Relaxed structures from a DFT study of InMe3 adsorbed on bare InP(110)

They can include metastable forms and reference structures, such as a clean host or a free molecule. Learned potentials proposed many of the starting structures, and made any amorphous part.

A slab (C3H9In31P30), relaxed in r2SCAN+rVV10 with the first 24 atoms held:
73
Lattice="12.4857 0 0 0 11.7716 0 0 0 30" pbc="T T F"
P 2.082 1.655 5
P 6.243 1.657 5.001
P 10.404 1.655 5
P 2.081 7.543 5.002
P 6.243 7.545 5.001
P 10.405 7.543 5.002
In 0 0.414 5.651
In 4.163 0.413 5.651
In 8.323 0.413 5.651
In 0 6.3 5.651
In 4.162 6.301 5.651
In 8.323 6.301 5.651
In 2.083 2.927 7.23
In 6.243 2.928 7.231
In 10.403 2.927 7.23
In 2.08 8.813 7.234
In 6.243 8.815 7.232
In 10.406 8.813 7.234
P 0 4.403 7.308
P 4.162 4.407 7.311
P 8.323 4.407 7.311
P 0 10.293 7.313
P 4.161 10.292 7.313
P 8.325 10.292 7.313
In -0.001 0.008 9.401
In 4.165 0.004 9.408
P 2.082 1.5 9.378
P 6.249 1.496 9.377
P 10.395 1.493 9.382
In 4.176 5.906 9.377
In 8.323 5.896 9.39
In 12.476 5.903 9.372
P 2.082 7.388 9.389
P 6.249 7.405 9.399
P 10.401 7.405 9.402
In 8.319 11.762 9.406
P 0.008 4.345 11.395
P 4.175 4.36 11.413
In 10.386 2.905 11.536
P 8.306 4.391 11.452
In 10.405 8.842 11.549
In 2.115 8.909 11.459
In 6.198 8.854 11.54
P 8.313 10.301 11.516
P 12.484 10.325 11.511
P 4.171 10.384 11.519
In 2.11 2.86 11.567
In 6.239 2.856 11.562
In 4.297 6.182 13.097
In 12.335 6.18 13.052
In 8.308 6.273 13.107
In 8.309 0.448 13.179
In 0.031 0.455 13.209
P 2.068 7.318 13.54
In 4.192 0.204 13.593
P 2.108 1.701 13.792
P 6.25 1.695 13.809
P 10.405 1.683 13.785
P 6.25 7.547 13.792
P 10.385 7.527 13.788
H 3.509 9.657 14.519
H 12.289 9.884 14.699
C 3.924 10.431 15.178
C 0.347 10.086 15.625
H 0.808 11.077 15.613
H 4.822 10.054 15.663
In 1.936 8.62 15.788
H 3.221 10.858 15.895
H 12.126 10.038 16.453
H 3.963 7.318 16.992
C 2.946 7.518 17.329
H 2.435 6.57 17.503
H 2.978 8.084 18.259

A slab (C3H9In31P30), relaxed in r2SCAN+rVV10 with the first 24 atoms held:
73
Lattice="12.4857 0 0 0 11.7716 0 0 0 30" pbc="T T F"
P 2.082 1.655 5
P 6.243 1.657 5.001
P 10.404 1.655 5
P 2.081 7.543 5.002
P 6.243 7.545 5.001
P 10.405 7.543 5.002
In 0 0.414 5.651
In 4.163 0.413 5.651
In 8.323 0.413 5.651
In 0 6.3 5.651
In 4.162 6.301 5.651
In 8.323 6.301 5.651
In 2.083 2.927 7.23
In 6.243 2.928 7.231
In 10.403 2.927 7.23
In 2.08 8.813 7.234
In 6.243 8.815 7.232
In 10.406 8.813 7.234
P 0 4.403 7.308
P 4.162 4.407 7.311
P 8.323 4.407 7.311
P 0 10.293 7.313
P 4.161 10.292 7.313
P 8.325 10.292 7.313
In 0 0.006 9.403
In 8.32 0.004 9.407
P 2.09 1.491 9.381
P 6.237 1.496 9.379
P 10.404 1.499 9.377
In 0.011 5.907 9.37
In 4.162 5.898 9.39
In 8.309 5.905 9.377
P 2.085 7.408 9.402
P 6.236 7.406 9.399
P 10.403 7.389 9.39
In 4.167 11.762 9.405
P 4.18 4.39 11.45
P 8.312 4.363 11.415
P 12.484 4.35 11.391
In 2.099 2.905 11.534
In 6.287 8.853 11.541
In 10.371 8.902 11.467
P 4.171 10.3 11.514
P 12.484 10.326 11.516
P 8.314 10.383 11.516
In 6.247 2.859 11.562
In 10.383 2.869 11.559
In 2.077 8.841 11.553
In 0.147 6.18 13.056
In 8.201 6.187 13.101
In 4.176 6.271 13.106
In 4.168 0.443 13.177
In 12.449 0.46 13.213
In 8.287 0.238 13.562
P 10.424 7.322 13.557
P 2.078 1.685 13.785
P 6.222 1.698 13.814
P 10.378 1.72 13.788
P 2.103 7.523 13.789
P 6.237 7.541 13.789
H 9.567 10.089 14.456
H 0.194 9.892 14.681
C 8.744 10.434 15.09
H 7.949 9.699 15.199
C 12.224 10.03 15.665
In 10.569 8.633 15.813
H 11.815 11.038 15.776
H 9.058 10.911 16.016
H 0.511 9.876 16.418
H 8.521 7.328 16.994
C 9.528 7.548 17.348
H 10.045 6.612 17.556
H 9.468 8.134 18.264

A slab (C3H9In31P30), relaxed in r2SCAN+rVV10 with the first 24 atoms held:
73
Lattice="12.4857 0 0 0 11.7716 0 0 0 30" pbc="T T F"
P 2.082 1.655 5
P 6.243 1.657 5.001
P 10.404 1.655 5
P 2.081 7.543 5.002
P 6.243 7.545 5.001
P 10.405 7.543 5.002
In 0 0.414 5.651
In 4.163 0.413 5.651
In 8.323 0.413 5.651
In 0 6.3 5.651
In 4.162 6.301 5.651
In 8.323 6.301 5.651
In 2.083 2.927 7.23
In 6.243 2.928 7.231
In 10.403 2.927 7.23
In 2.08 8.813 7.234
In 6.243 8.815 7.232
In 10.406 8.813 7.234
P 0 4.403 7.308
P 4.162 4.407 7.311
P 8.323 4.407 7.311
P 0 10.293 7.313
P 4.161 10.292 7.313
P 8.325 10.292 7.313
In 0.002 0.001 9.4
In 4.161 0.016 9.393
In 8.326 0.017 9.391
P 2.076 1.505 9.389
P 6.243 1.508 9.383
P 10.412 1.504 9.387
In 0.002 5.888 9.391
In 4.153 5.898 9.385
In 8.332 5.898 9.385
P 2.077 7.397 9.396
P 6.243 7.386 9.388
P 10.41 7.395 9.395
P 4.159 4.375 11.439
P 8.326 4.374 11.438
P 0.002 4.395 11.466
In 2.095 8.831 11.544
In 10.391 8.83 11.54
In 6.239 8.867 11.491
P -0.001 10.295 11.494
P 4.156 10.33 11.477
P 8.326 10.327 11.472
In 2.078 2.894 11.564
In 6.243 2.886 11.562
In 10.41 2.897 11.558
In 4.066 6.228 13.109
In 8.415 6.229 13.106
In -0.001 6.289 13.116
In 12.483 0.419 13.166
In 4.149 0.338 13.313
In 8.332 0.346 13.296
P 6.241 7.397 13.631
P 2.068 1.669 13.807
P 6.241 1.673 13.774
P 10.412 1.67 13.8
P 2.067 7.549 13.791
P 10.414 7.548 13.787
H 4.359 9.981 14.341
H 8.153 9.974 14.33
C 7.986 10.24 15.38
C 4.528 10.258 15.388
H 7.59 11.249 15.535
H 4.944 11.259 15.533
In 6.254 8.923 15.871
H 3.603 10.134 15.947
H 8.913 10.103 15.933
H 7.084 6.807 17.39
H 5.317 6.925 17.489
C 6.245 7.495 17.496
H 6.334 8.009 18.453

A slab (C3H9In31P30), relaxed in r2SCAN+rVV10 with the first 24 atoms held:
73
Lattice="12.4857 0 0 0 11.7716 0 0 0 30" pbc="T T F"
P 2.082 1.655 5
P 6.243 1.657 5.001
P 10.404 1.655 5
P 2.081 7.543 5.002
P 6.243 7.545 5.001
P 10.405 7.543 5.002
In 0 0.414 5.651
In 4.163 0.413 5.651
In 8.323 0.413 5.651
In 0 6.3 5.651
In 4.162 6.301 5.651
In 8.323 6.301 5.651
In 2.083 2.927 7.23
In 6.243 2.928 7.231
In 10.403 2.927 7.23
In 2.08 8.813 7.234
In 6.243 8.815 7.232
In 10.406 8.813 7.234
P 0 4.403 7.308
P 4.162 4.407 7.311
P 8.323 4.407 7.311
P 0 10.293 7.313
P 4.161 10.292 7.313
P 8.325 10.292 7.313
In 4.165 0.004 9.409
In 12.484 0.009 9.401
P 2.082 1.5 9.378
P 6.248 1.496 9.378
P 10.394 1.493 9.382
In 4.176 5.905 9.377
In 8.322 5.896 9.391
In 12.475 5.904 9.372
P 2.081 7.388 9.389
P 6.249 7.405 9.399
P 10.401 7.405 9.402
In 8.318 11.762 9.406
P 0.006 4.346 11.395
P 4.174 4.361 11.413
In 10.385 2.906 11.536
P 8.304 4.391 11.452
In 10.404 8.842 11.549
In 2.113 8.909 11.459
In 6.197 8.854 11.54
P 8.312 10.301 11.516
P 12.482 10.326 11.51
P 4.17 10.384 11.519
In 2.108 2.86 11.567
In 6.237 2.855 11.563
In 4.295 6.183 13.097
In 12.334 6.18 13.052
In 8.306 6.274 13.108
In 8.307 0.448 13.179
In 0.03 0.456 13.209
P 2.066 7.318 13.541
In 4.189 0.203 13.593
P 2.107 1.701 13.792
P 6.248 1.694 13.809
P 10.404 1.683 13.785
P 6.248 7.547 13.793
P 10.383 7.527 13.788
H 3.508 9.654 14.521
H 12.292 9.891 14.684
C 3.915 10.432 15.18
C 0.332 10.082 15.622
H 0.784 11.078 15.634
H 4.809 10.062 15.675
In 1.926 8.622 15.788
H 3.204 10.861 15.887
H 12.097 10.014 16.437
H 3.935 7.294 16.999
C 2.926 7.525 17.339
H 2.394 6.593 17.536
H 2.979 8.108 18.257

A slab (C3H9In31P30), relaxed in r2SCAN+rVV10 with the first 24 atoms held:
73
Lattice="12.4857 0 0 0 11.7716 0 0 0 30" pbc="T T F"
P 2.082 1.655 5
P 6.243 1.657 5.001
P 10.404 1.655 5
P 2.081 7.543 5.002
P 6.243 7.545 5.001
P 10.405 7.543 5.002
In 0 0.414 5.651
In 4.163 0.413 5.651
In 8.323 0.413 5.651
In 0 6.3 5.651
In 4.162 6.301 5.651
In 8.323 6.301 5.651
In 2.083 2.927 7.23
In 6.243 2.928 7.231
In 10.403 2.927 7.23
In 2.08 8.813 7.234
In 6.243 8.815 7.232
In 10.406 8.813 7.234
P 0 4.403 7.308
P 4.162 4.407 7.311
P 8.323 4.407 7.311
P 0 10.293 7.313
P 4.161 10.292 7.313
P 8.325 10.292 7.313
In -0.001 0.006 9.403
In 4.165 0.004 9.407
P 2.081 1.499 9.377
P 6.247 1.496 9.379
P 10.395 1.491 9.381
In 4.176 5.905 9.378
In 8.323 5.898 9.39
In 12.473 5.907 9.37
P 2.082 7.389 9.391
P 6.249 7.406 9.399
P 10.4 7.408 9.402
In 8.318 11.762 9.405
P 0 4.351 11.391
P 4.172 4.363 11.416
P 8.304 4.39 11.45
In 10.385 2.905 11.534
In 2.113 8.902 11.467
In 6.197 8.853 11.541
P 0 10.326 11.518
P 8.313 10.3 11.514
P 4.17 10.382 11.515
In 2.1 2.87 11.558
In 6.237 2.859 11.563
In 10.407 8.841 11.554
In 4.282 6.187 13.101
In 12.338 6.181 13.056
In 8.307 6.27 13.107
In 8.317 0.443 13.177
In 0.036 0.462 13.213
In 4.196 0.238 13.56
P 2.06 7.323 13.558
P 2.106 1.722 13.788
P 6.262 1.697 13.815
P 10.406 1.686 13.785
P 6.247 7.541 13.789
P 10.381 7.523 13.789
H 2.883 10.119 14.462
H 12.287 9.888 14.694
C 3.724 10.435 15.085
H 4.506 9.684 15.173
C 0.249 10.011 15.684
In 1.919 8.63 15.818
H 0.643 11.022 15.816
H 3.436 10.91 16.021
H 11.959 9.833 16.427
H 3.984 7.333 16.975
C 2.98 7.547 17.34
H 2.47 6.607 17.551
H 3.046 8.132 18.256

A slab (C3H9In31P30), relaxed in r2SCAN+rVV10 with the first 24 atoms held:
73
Lattice="12.4857 0 0 0 11.7716 0 0 0 30" pbc="T T F"
P 2.082 1.655 5
P 6.243 1.657 5.001
P 10.404 1.655 5
P 2.081 7.543 5.002
P 6.243 7.545 5.001
P 10.405 7.543 5.002
In 0 0.414 5.651
In 4.163 0.413 5.651
In 8.323 0.413 5.651
In 0 6.3 5.651
In 4.162 6.301 5.651
In 8.323 6.301 5.651
In 2.083 2.927 7.23
In 6.243 2.928 7.231
In 10.403 2.927 7.23
In 2.08 8.813 7.234
In 6.243 8.815 7.232
In 10.406 8.813 7.234
P 0 4.403 7.308
P 4.162 4.407 7.311
P 8.323 4.407 7.311
P 0 10.293 7.313
P 4.161 10.292 7.313
P 8.325 10.292 7.313
In 4.137 0.007 9.395
In 8.346 0.007 9.389
P 2.053 1.493 9.39
P 6.238 1.474 9.366
P 10.419 1.503 9.386
In 0.005 5.896 9.4
In 4.148 5.907 9.384
In 8.355 5.905 9.398
P 2.082 7.413 9.409
P 6.247 7.378 9.354
P 10.42 7.404 9.394
In 12.468 11.737 9.419
In 6.316 2.984 11.429
P 4.169 4.397 11.438
In 6.248 8.849 11.433
In 2.073 2.945 11.515
In 10.385 2.967 11.507
P 0.002 4.431 11.496
P 8.346 4.475 11.461
P 12.425 10.24 11.509
P 4.158 10.322 11.511
P 8.352 10.278 11.475
In 2.063 8.82 11.584
In 10.345 8.664 11.651
In 0.023 0.409 13.107
In 8.452 0.411 13.099
In 4.146 0.482 13.135
In 4.013 6.188 13.208
In 12.414 6.294 13.223
P 6.291 7.286 13.43
P 6.336 1.651 13.654
P 2.076 1.705 13.783
P 10.461 1.707 13.772
In 8.368 5.61 13.805
P 2.028 7.555 13.825
P 10.277 7.391 13.864
H 4.413 4.207 14.522
H 5.283 9.049 14.846
C 6.17 8.416 14.901
H 7.061 9.046 14.942
In 6.939 3.717 15.415
C 4.853 4.499 15.487
H 4.875 5.584 15.628
H 6.126 7.831 15.822
H 4.218 4.065 16.262
H 8.637 2.059 16.781
C 7.735 2.587 17.088
H 6.991 1.868 17.431
H 7.986 3.259 17.91

A slab (C3H9In31P30), relaxed in r2SCAN+rVV10 with the first 24 atoms held:
73
Lattice="12.4857 0 0 0 11.7716 0 0 0 30" pbc="T T F"
P 2.082 1.655 5
P 6.243 1.657 5.001
P 10.404 1.655 5
P 2.081 7.543 5.002
P 6.243 7.545 5.001
P 10.405 7.543 5.002
In 0 0.414 5.651
In 4.163 0.413 5.651
In 8.323 0.413 5.651
In 0 6.3 5.651
In 4.162 6.301 5.651
In 8.323 6.301 5.651
In 2.083 2.927 7.23
In 6.243 2.928 7.231
In 10.403 2.927 7.23
In 2.08 8.813 7.234
In 6.243 8.815 7.232
In 10.406 8.813 7.234
P 0 4.403 7.308
P 4.162 4.407 7.311
P 8.323 4.407 7.311
P 0 10.293 7.313
P 4.161 10.292 7.313
P 8.325 10.292 7.313
P 6.238 1.458 9.341
In 0.006 0.003 9.399
P 2.083 1.501 9.38
P 10.408 1.501 9.39
In 0.004 5.891 9.388
In 4.157 5.91 9.384
In 8.325 5.91 9.384
P 2.075 7.401 9.393
P 6.243 7.407 9.403
P 10.411 7.398 9.393
In 4.139 11.75 9.428
In 8.339 11.764 9.397
In 6.218 2.934 11.399
P 8.321 4.393 11.447
In 10.424 2.944 11.526
P 0.035 4.387 11.453
P 4.148 4.406 11.455
In 2.115 8.832 11.544
In 10.418 8.822 11.547
P 0.01 10.302 11.489
P 8.311 10.278 11.486
P 4.156 10.352 11.534
In 2.111 2.86 11.563
In 6.187 8.823 11.574
In 8.447 0.411 13.113
In 0.009 6.282 13.104
In 4.142 6.283 13.144
In 8.344 6.287 13.112
In 0.041 0.431 13.151
P 6.2 1.484 13.528
In 3.993 0 13.691
P 2.082 1.682 13.802
P 10.448 1.696 13.789
P 2.071 7.539 13.771
P 6.249 7.492 13.784
P 10.417 7.528 13.765
H 3.625 4.098 14.905
H 9.033 4.14 14.892
In 6.331 3.538 14.995
H 5.224 10.04 15.42
C 4.276 10.575 15.478
C 8.256 4.285 15.645
H 3.466 9.85 15.566
C 4.401 4.27 15.654
H 4.448 5.32 15.948
H 8.194 5.329 15.956
H 4.274 11.229 16.351
H 4.107 3.686 16.531
H 8.558 3.69 16.512

The free adsorbate (C3H9In), relaxed in r2SCAN+rVV10:
13
C3H9In
In 0.007 -0.007 0.005
C 1.542 1.142 -1.009
H 1.516 2.179 -0.671
H 1.353 1.145 -2.084
H 2.538 0.74 -0.831
C 0.534 -1.74 1.199
H 0.793 -1.413 2.208
H 1.4 -2.256 0.784
H -0.298 -2.44 1.276
C -2.069 0.592 -0.185
H -2.159 1.658 -0.392
H -2.523 0.048 -1.016
H -2.633 0.353 0.716
